Relaxed structures: monolayer SnSe2 on Os(0001)

The learned potential PET-MAD placed the sheet on the contact. DFT then relaxed the sheet and the contact's outer planes.

The sheet on a slab of the contact (Os65Se14Sn7), relaxed in r2SCAN+rVV10:
86
Lattice="-1.9081 9.9147 0 -7.6324 -6.6098 0 0 0 29.4776" pbc="T T F"
Os -6.018 -4.322 7.079
Os -4.403 -2.034 7.079
Os -7.192 -1.78 7.079
Os 0 0 7.079
Os -2.789 0.254 7.079
Os -5.577 0.508 7.079
Os -8.366 0.763 7.079
Os -1.174 2.542 7.079
Os -3.963 2.796 7.079
Os -6.752 3.051 7.079
Os -2.348 5.084 7.079
Os -5.137 5.339 7.079
Os -3.523 7.627 7.079
Os -7.486 -5 9.119
Os -5.871 -2.712 9.119
Os -1.468 -0.678 9.119
Os -4.256 -0.424 9.119
Os -7.045 -0.169 9.119
Os -2.642 1.864 9.119
Os -5.431 2.119 9.119
Os -8.22 2.373 9.119
Os -1.027 4.152 9.119
Os -3.816 4.407 9.119
Os -6.605 4.661 9.119
Os -2.202 6.695 9.119
Os -4.99 6.949 9.119
Os -6.018 -4.322 11.255
Os -4.403 -2.034 11.255
Os -7.192 -1.78 11.255
Os 0 0 11.255
Os -2.789 0.254 11.255
Os -5.577 0.508 11.255
Os -8.366 0.763 11.255
Os -1.174 2.542 11.255
Os -3.963 2.796 11.255
Os -6.752 3.051 11.255
Os -2.348 5.084 11.255
Os -5.137 5.339 11.255
Os -3.523 7.627 11.255
Os -7.486 -5 13.392
Os -5.871 -2.712 13.392
Os -1.468 -0.678 13.392
Os -4.256 -0.424 13.392
Os -7.045 -0.169 13.392
Os -2.642 1.864 13.392
Os -5.431 2.119 13.392
Os -8.22 2.373 13.392
Os -1.027 4.152 13.392
Os -3.816 4.407 13.392
Os -6.605 4.661 13.392
Os -2.202 6.695 13.392
Os -4.99 6.949 13.392
Os -6.056 -4.332 15.414
Os -5.55 0.48 15.414
Os -4.055 2.839 15.425
Os -6.67 3.109 15.425
Os -2.338 5.122 15.413
Os -5.128 5.239 15.425
Os -4.452 -1.994 15.544
Os -2.846 0.329 15.514
Os -8.377 0.701 15.543
Os -1.115 2.564 15.542
Os -9.447 3.318 15.515
Os -3.559 7.54 15.514
Os -7.193 -1.78 15.861
Se -1.468 -0.678 17.276
Se -2.875 2.09 17.337
Se -7.908 2.462 17.338
Se -5.069 6.634 17.338
Se -7.195 -3.712 17.465
Se -5.52 -0.817 17.466
Se -1.233 5.799 17.465
Sn -7.222 -1.796 20.625
Sn -5.277 1.513 20.638
Sn -7.234 4.779 20.633
Sn -3.43 4.832 20.619
Sn -3.383 -1.746 20.715
Sn -9.177 1.511 20.714
Sn -1.475 1.457 20.724
Se -5.321 -2.921 22.18
Se -7.2 0.411 22.183
Se -5.313 3.714 22.192
Se -1.517 3.728 22.176
Se -7.181 -6.206 22.287
Se -3.426 0.439 22.295
Se -3.426 6.979 22.27

The sheet on a slab of the contact (Os78Se14Sn7), relaxed in r2SCAN+rVV10:
99
Lattice="-1.9081 9.9147 0 -7.6324 -6.6098 0 0 0 31.6238" pbc="T T F"
Os -7.486 -5 7.077
Os -5.871 -2.712 7.077
Os -1.468 -0.678 7.077
Os -4.256 -0.424 7.077
Os -7.045 -0.169 7.077
Os -2.642 1.864 7.077
Os -5.431 2.119 7.077
Os -8.22 2.373 7.077
Os -1.027 4.152 7.077
Os -3.816 4.407 7.077
Os -6.605 4.661 7.077
Os -2.202 6.695 7.077
Os -4.99 6.949 7.077
Os -6.018 -4.322 9.117
Os -4.403 -2.034 9.117
Os -7.192 -1.78 9.117
Os 0 0 9.117
Os -2.789 0.254 9.117
Os -5.577 0.508 9.117
Os -8.366 0.763 9.117
Os -1.174 2.542 9.117
Os -3.963 2.796 9.117
Os -6.752 3.051 9.117
Os -2.348 5.084 9.117
Os -5.137 5.339 9.117
Os -3.523 7.627 9.117
Os -7.486 -5 11.241
Os -5.871 -2.712 11.241
Os -1.468 -0.678 11.241
Os -4.256 -0.424 11.241
Os -7.045 -0.169 11.241
Os -2.642 1.864 11.241
Os -5.431 2.119 11.241
Os -8.22 2.373 11.241
Os -1.027 4.152 11.241
Os -3.816 4.407 11.241
Os -6.605 4.661 11.241
Os -2.202 6.695 11.241
Os -4.99 6.949 11.241
Os -6.018 -4.322 13.394
Os -4.403 -2.034 13.394
Os -7.192 -1.78 13.394
Os 0 0 13.394
Os -2.789 0.254 13.394
Os -5.577 0.508 13.394
Os -8.366 0.763 13.394
Os -1.174 2.542 13.394
Os -3.963 2.796 13.394
Os -6.752 3.051 13.394
Os -2.348 5.084 13.394
Os -5.137 5.339 13.394
Os -3.523 7.627 13.394
Os -7.486 -5 15.508
Os -5.871 -2.712 15.508
Os -1.468 -0.678 15.508
Os -4.256 -0.424 15.508
Os -7.045 -0.169 15.508
Os -2.642 1.864 15.508
Os -5.431 2.119 15.508
Os -8.22 2.373 15.508
Os -1.027 4.152 15.508
Os -3.816 4.407 15.508
Os -6.605 4.661 15.508
Os -2.202 6.695 15.508
Os -4.99 6.949 15.508
Os -6.054 -4.339 17.531
Os -5.544 0.486 17.531
Os -4.03 2.826 17.532
Os -6.692 3.095 17.532
Os -2.346 5.125 17.531
Os -5.129 5.266 17.532
Os -2.862 0.35 17.634
Os -9.421 3.321 17.634
Os -3.569 7.516 17.633
Os -4.44 -1.99 17.663
Os -8.386 0.709 17.663
Os -1.118 2.552 17.663
Os -7.192 -1.78 17.972
Se -1.468 -0.678 19.377
Se -2.883 2.093 19.479
Se -7.9 2.466 19.478
Se -5.068 6.626 19.479
Se -7.193 -3.708 19.58
Se -5.523 -0.816 19.581
Se -1.23 5.795 19.58
Sn -7.2 -1.78 22.811
Sn -5.258 1.527 22.797
Sn -7.224 4.809 22.81
Sn -3.396 4.863 22.8
Sn -3.364 -1.734 22.892
Sn -9.159 1.537 22.892
Sn -1.448 1.486 22.897
Se -5.291 3.732 24.347
Se -5.297 -2.899 24.37
Se -7.178 0.436 24.356
Se -1.495 3.749 24.366
Se -7.162 -6.182 24.471
Se -3.405 0.463 24.457
Se -3.405 7.004 24.454
